Relaxed point defects in AgCuCdSnSe4 (I-4)

Each is one defect in a periodic cell, named by the atoms that it adds and removes. Nearby atoms may have rearranged, and its site needn't be the most stable one. Unless it was free, the lattice is the bulk crystal's, which may come from another functional.

Sn in place of one Cu atom (Ag6Cd6Cu5Se24Sn7, charge +3), loosely relaxed in r2SCAN+rVV10:
48
Lattice="2.9121 -8.7363 -6.0811 2.9121 8.7363 -6.0811 8.7363 -2.9121 6.0811" pbc="T T T"
Cu 5.821 -2.939 -9.127
Sn 5.826 2.928 -9.097
Sn 8.813 -0.082 -9.014
Se 4.403 -4.27 -7.726
Se 7.191 -1.565 -7.716
Se 4.314 1.434 -7.63
Cd 5.888 -5.736 -6.18
Cd 11.595 -0.129 -6.167
Ag 2.949 -2.872 -6.129
Ag 8.718 -2.931 -6.096
Cd 5.915 -0.062 -6.003
Ag 8.781 2.84 -6.006
Cd 5.725 5.893 -5.966
Se 4.344 -7.32 -4.547
Se 7.374 -4.455 -4.45
Se 13.213 -4.449 -4.471
Se 4.256 -1.402 -4.458
Se 10.072 -1.399 -4.462
Se 7.353 1.41 -4.42
Se 4.277 4.392 -4.43
Sn 11.557 -3.022 -3.167
Sn 5.925 -2.82 -3.139
Cu 2.93 0.044 -3.058
Cu 8.753 -5.849 -3.048
Cu 8.72 0.006 -3.032
Sn 5.829 2.92 -2.999
Sn 11.545 3.011 -2.927
Se 10.157 -10.29 -1.679
Se 1.575 -1.359 -1.653
Se 7.35 -7.172 -1.612
Se 10.108 -4.463 -1.631
Se 7.334 -1.347 -1.61
Se 10.123 1.345 -1.628
Se 4.318 1.355 -1.623
Se 7.351 4.465 -1.625
Se 4.427 -4.347 -1.523
Ag 11.595 5.753 -0.086
Cd 8.755 -2.881 -0.01
Ag 5.829 0.024 0.013
Ag 11.6 0.056 0.046
Cd 8.718 2.901 -0.009
Se 10.171 -7.249 1.547
Se 7.203 -4.288 1.602
Se 4.477 -1.499 1.631
Se 10.278 -1.513 1.621
Se 7.199 1.51 1.62
Cu 5.828 -2.925 3.027
Sn 8.744 0.012 3.012

Sn in place of one Cu atom (Ag6Cd6Cu5Se24Sn7, charge +1), relaxed in r2SCAN+rVV10:
48
Lattice="2.9121 -8.7363 -6.0811 2.9121 8.7363 -6.0811 8.7363 -2.9121 6.0811" pbc="T T T"
Sn 5.709 2.798 -9.337
Cu 5.815 -2.94 -9.119
Sn 8.88 -0.162 -9.119
Se 4.426 -4.3 -7.712
Se 7.225 -1.56 -7.74
Se 4.164 1.332 -7.431
Cd 5.977 -5.746 -6.183
Ag 8.73 -2.878 -6.064
Ag 14.491 -2.94 -6.081
Ag 3.032 -2.825 -6.136
Cd 11.575 0.01 -6.116
Ag 8.802 2.842 -6.052
Cd 5.917 -0.076 -6.024
Se 4.657 -7.509 -4.703
Se 7.395 1.396 -4.454
Se 7.39 -4.413 -4.433
Se 13.182 -4.433 -4.422
Se 4.309 -1.404 -4.409
Se 10.126 -1.394 -4.438
Se 4.329 4.444 -4.43
Cu 8.742 -5.862 -3.069
Cu 2.918 0.034 -3.051
Sn 11.554 -3.006 -3.045
Sn 5.895 -2.868 -3.043
Cu 8.74 -0.01 -3.041
Sn 5.87 2.912 -3.047
Sn 11.488 3.095 -3.001
Cu 8.697 5.805 -2.939
Se 7.312 -7.207 -1.686
Se 4.369 1.361 -1.674
Se 10.111 1.397 -1.657
Se 10.103 -10.275 -1.584
Se 10.074 -4.507 -1.623
Se 4.408 -4.38 -1.551
Se 7.377 -1.358 -1.608
Se 1.505 -1.337 -1.647
Se 7.324 4.431 -1.566
Cd 2.864 -2.857 0.004
Cd 8.757 -2.912 0.019
Ag 5.817 -0.008 -0.007
Cd 8.73 2.883 0.04
Ag 11.556 0.171 0.092
Se 9.982 -6.954 1.417
Se 7.09 -4.198 1.607
Se 4.549 -1.613 1.597
Se 10.263 -1.494 1.645
Se 7.196 1.469 1.633
Sn 8.715 -0.027 3.071

Sn in place of one Cd atom (Ag6Cd5Cu6Se24Sn7, charge +2), loosely relaxed in r2SCAN+rVV10:
48
Lattice="2.9121 -8.7363 -6.0811 2.9121 8.7363 -6.0811 8.7363 -2.9121 6.0811" pbc="T T T"
Cu 5.812 -2.878 -9.089
Cu 5.848 2.892 -9.1
Se 4.421 -4.291 -7.703
Se 7.212 -1.518 -7.65
Se 4.447 1.519 -7.663
Cd 5.793 -5.848 -6.086
Ag 8.77 -2.945 -6.053
Sn 5.818 -0.005 -6.066
Ag 8.717 2.912 -6.1
Se 7.363 -4.46 -4.468
Se 13.195 -4.422 -4.461
Se 4.293 -1.401 -4.506
Se 10.15 -1.402 -4.462
Se 7.328 1.391 -4.477
Se 4.266 -7.259 -4.448
Se 4.264 4.479 -4.447
Sn 5.882 -8.668 -3.056
Sn 11.606 -2.989 -3.067
Cu 2.909 0.032 -3.082
Cu 8.745 -0.023 -3.069
Cu 8.745 -5.842 -3.042
Sn 5.893 -2.956 -3.015
Sn 5.741 2.968 -2.988
Se 1.541 -1.365 -1.673
Se 10.124 1.365 -1.662
Se 10.157 -10.291 -1.644
Se 7.364 -7.185 -1.591
Se 10.103 -4.463 -1.613
Se 4.305 -4.424 -1.634
Se 7.328 -1.348 -1.634
Se 4.305 1.345 -1.629
Se 7.349 4.449 -1.646
Cd 8.802 -8.746 -0.012
Ag 11.608 -5.863 -0.008
Cd 2.912 -2.872 -0.003
Cd 8.708 -2.903 0.014
Ag 0.013 -0.025 -0.029
Ag 5.806 -0.016 0.027
Ag 11.63 0.041 0.008
Cd 8.734 2.891 -0.002
Se 7.181 -4.344 1.615
Se 10.258 -1.492 1.602
Se 7.195 1.504 1.619
Se 10.29 -7.359 1.669
Se 4.439 -1.52 1.662
Sn 8.738 -5.819 3.035
Cu 5.85 -2.915 3.037
Sn 8.733 0.006 3.036

Cd in place of one Cu atom (Ag16Cd17Cu15Se64Sn16, charge +1), relaxed in r2SCAN+rVV10:
128
Lattice="11.6484 11.6484 0 -11.6484 11.6484 0 0 11.6484 12.1621" pbc="T T T"
Ag 0.008 11.642 0.003
Cd 2.902 14.55 0
Cd -2.916 14.56 0.001
Se -1.502 4.452 1.496
Se -10.147 13.022 1.497
Se -4.478 7.36 1.624
Se -7.175 10.116 1.604
Se -1.373 10.143 1.623
Se 4.452 10.134 1.623
Se -4.445 13.154 1.631
Se 1.368 13.163 1.64
Se 7.172 13.162 1.648
Se -7.177 15.958 1.638
Se -1.372 15.96 1.626
Se 4.441 15.968 1.615
Se -4.456 18.987 1.634
Se 1.373 18.974 1.628
Se -1.378 21.759 1.632
Se 1.375 7.36 1.651
Sn 2.973 5.881 3.012
Cu -5.824 8.745 3.05
Cu 5.829 8.74 3.033
Cu 0.009 8.774 3.046
Sn -2.91 11.643 3.047
Sn 2.912 11.642 3.032
Sn 8.675 11.577 3.004
Cd -11.647 14.56 3.042
Cu -5.788 14.559 3.04
Cu 0.003 14.565 3.042
Cu 5.789 14.568 3.037
Sn -2.913 17.467 3.032
Sn 2.91 17.466 3.044
Cu 0.002 20.353 3.036
Sn 8.671 17.526 3.074
Sn 2.975 23.232 3.068
Se -1.394 7.384 4.432
Se -7.202 13.186 4.431
Se -1.398 13.192 4.442
Se 4.416 13.186 4.446
Se 7.198 15.936 4.448
Se -1.406 19.005 4.445
Se 4.425 19.015 4.441
Se 1.397 21.739 4.441
Se -4.422 10.111 4.461
Se 1.412 10.121 4.468
Se -4.413 15.938 4.461
Se 1.402 15.934 4.458
Se -7.201 19.036 4.46
Se -4.442 21.735 4.476
Se -10.109 16.06 4.59
Se -1.547 24.708 4.576
Cd -0.011 11.648 6.082
Cd 5.805 11.65 6.085
Ag -2.904 14.547 6.081
Ag 2.913 14.552 6.082
Ag 8.67 14.624 6.138
Cd -5.818 17.459 6.089
Cd -0.007 17.464 6.08
Cd 5.801 17.476 6.094
Cd 11.595 17.53 6.137
Ag -8.736 20.38 6.089
Ag -2.902 20.362 6.087
Ag 2.92 20.37 6.083
Ag 8.737 20.378 6.086
Cd 0.037 23.224 6.133
Cd 5.83 23.286 6.095
Ag 2.984 26.12 6.137
Se -1.542 10.249 7.717
Se 1.539 13.049 7.705
Se -4.284 13.054 7.707
Se -7.363 16.081 7.725
Se -1.546 16.076 7.717
Se 4.275 16.073 7.721
Se -10.102 18.888 7.724
Se -4.286 18.873 7.71
Se 1.533 18.877 7.7
Se 7.358 18.877 7.704
Se -7.367 21.897 7.72
Se -1.553 21.882 7.735
Se 4.282 21.894 7.717
Se -4.295 24.686 7.719
Se 1.536 24.687 7.723
Se -1.546 27.729 7.739
Cu -2.917 11.646 9.113
Cu 2.919 11.656 9.116
Sn -0.003 14.556 9.107
Sn 5.83 14.566 9.115
Cu -8.73 17.478 9.131
Cu -2.913 17.474 9.119
Cu 2.914 17.491 9.112
Cu 8.722 17.489 9.128
Sn -5.824 20.38 9.12
Sn 0.003 20.373 9.126
Sn 5.822 20.38 9.122
Sn 11.643 20.386 9.125
Cu -2.908 23.301 9.131
Cu 2.922 23.287 9.127
Sn 0 26.204 9.134
Sn 5.816 26.198 9.117
Se -1.514 13.022 10.522
Se -4.325 16.103 10.51
Se 1.514 16.106 10.505
Se -7.327 18.847 10.538
Se 4.314 18.849 10.537
Se -1.52 18.853 10.531
Se -10.123 21.919 10.511
Se -4.312 21.926 10.521
Se 1.508 21.927 10.524
Se 7.337 21.924 10.521
Se -7.316 24.668 10.522
Se -1.51 24.671 10.543
Se 4.313 24.67 10.537
Se -4.313 27.751 10.526
Se 1.516 27.75 10.524
Se -1.505 30.492 10.536
Cd 2.97 14.612 12.105
Ag 0.073 17.532 12.115
Cd 2.912 20.392 12.15
Cd 8.72 20.365 12.145
Ag 11.58 23.211 12.105
Cd 8.664 26.152 12.112
Cd -2.912 20.392 12.158
Ag -5.812 23.291 12.155
Ag 5.823 23.278 12.153
Ag -5.818 29.116 12.157
Ag 0.001 29.102 12.16
Ag 5.826 29.104 12.157
Cd 2.898 32.015 12.154

Cu in place of one Cd atom (Ag16Cd15Cu17Se64Sn16, charge -1), relaxed in r2SCAN+rVV10:
128
Lattice="11.6484 11.6484 0 -11.6484 11.6484 0 0 11.6484 12.1621" pbc="T T T"
Ag -0.014 5.792 0.001
Cd 8.733 8.752 0.015
Cd -8.755 14.534 0.017
Cd 8.725 14.552 0.012
Ag -5.813 17.455 -0.001
Ag 0.048 17.472 0.012
Cd 2.904 20.381 0.016
Ag 0.023 23.275 0.032
Se 1.359 7.34 1.631
Se -4.461 7.353 1.634
Se 4.443 10.138 1.623
Se -7.231 10.167 1.638
Se -1.382 10.151 1.613
Se -4.456 13.166 1.628
Se 1.362 13.16 1.629
Se -7.216 15.975 1.625
Se -1.378 15.974 1.618
Se 4.442 15.961 1.625
Se -4.452 18.987 1.641
Se -1.376 4.298 1.654
Se -10.281 13.163 1.669
Se 7.207 13.151 1.651
Se 1.355 19.028 1.683
Se -1.381 21.797 1.656
Sn -2.919 5.831 3.036
Cu -5.846 8.769 3.028
Cu -0.003 8.757 3.033
Sn -2.919 11.65 3.037
Sn 2.912 11.654 3.035
Cu -5.841 14.566 3.032
Cu 0.003 14.582 3.035
Cu 5.84 14.566 3.037
Sn 2.911 17.481 3.039
Sn 2.895 5.825 3.052
Sn -2.903 17.483 3.053
Cu -5.799 20.416 3.052
Cu 0.04 20.474 3.126
Sn -2.867 23.334 3.102
Sn 2.852 23.264 3.115
Cu -0.043 26.165 3.1
Se -1.391 7.366 4.438
Se -7.234 13.198 4.44
Se -1.392 13.191 4.437
Se 4.436 13.187 4.442
Se -4.422 15.932 4.449
Se -7.212 19.018 4.434
Se 4.428 19.022 4.443
Se -4.425 10.116 4.458
Se 1.41 10.114 4.455
Se -10.233 15.915 4.469
Se 1.409 15.941 4.459
Se 7.236 15.939 4.461
Se -1.401 19.036 4.458
Se -4.391 21.756 4.47
Se 1.269 21.906 4.613
Se -1.281 24.724 4.566
Ag 2.868 20.408 6.005
Ag -2.852 26.166 6.02
Cd -0.007 11.643 6.08
Ag -2.905 14.544 6.079
Ag 2.927 14.545 6.082
Cd -5.837 17.462 6.079
Cd 0.001 17.487 6.083
Cd 5.815 17.47 6.082
Ag -8.721 20.364 6.081
Ag 8.743 20.366 6.077
Cd -5.811 23.287 6.081
Cu -0.029 23.317 6.068
Cd 5.791 23.299 6.075
Ag 2.882 26.127 6.141
Cd -0.015 29.093 6.077
Ag -2.86 20.411 6.155
Se -1.406 22.031 7.566
Se 1.39 24.577 7.566
Se -1.543 10.253 7.72
Se -4.296 13.052 7.706
Se 1.535 13.054 7.711
Se -7.377 16.065 7.712
Se -1.539 16.079 7.715
Se 4.276 16.082 7.724
Se -10.122 18.876 7.702
Se -4.292 18.879 7.706
Se 1.539 18.902 7.699
Se 7.361 18.878 7.716
Se -7.364 21.905 7.719
Se 4.258 21.893 7.702
Se -4.269 24.713 7.692
Se -1.55 27.715 7.717
Cu -2.848 23.256 9.044
Cu 2.842 23.351 9.041
Cu -2.899 11.675 9.128
Sn 0.001 14.566 9.126
Sn 5.834 14.558 9.111
Cu -2.89 17.501 9.129
Cu 2.896 17.504 9.115
Sn -11.64 20.393 9.127
Sn -5.825 20.385 9.125
Sn -0.034 20.444 9.052
Sn 5.818 20.403 9.111
Cu -8.714 23.324 9.132
Sn 0.032 26.164 9.057
Sn 5.82 26.211 9.124
Cu -2.882 29.139 9.13
Cu 2.9 29.118 9.122
Se -4.297 16.104 10.519
Se 1.524 16.1 10.528
Se -7.34 18.849 10.538
Se -1.48 18.872 10.522
Se 4.324 18.854 10.534
Se -10.122 21.936 10.526
Se -4.277 21.935 10.486
Se 1.521 21.926 10.493
Se 7.345 21.937 10.522
Se -1.505 24.671 10.502
Se 4.291 24.659 10.502
Se 1.505 27.736 10.51
Se -4.3 27.755 10.518
Se -1.49 13.025 10.554
Se -7.312 24.679 10.552
Se -1.492 30.511 10.556
Cd -2.918 20.375 12.143
Cd 2.889 20.382 12.147
Ag 0.007 23.278 12.123
Cd -2.903 26.194 12.144
Cd 2.902 26.201 12.145
Ag -5.798 23.246 12.157
Ag 5.821 23.301 12.156
Ag 5.834 29.105 12.159
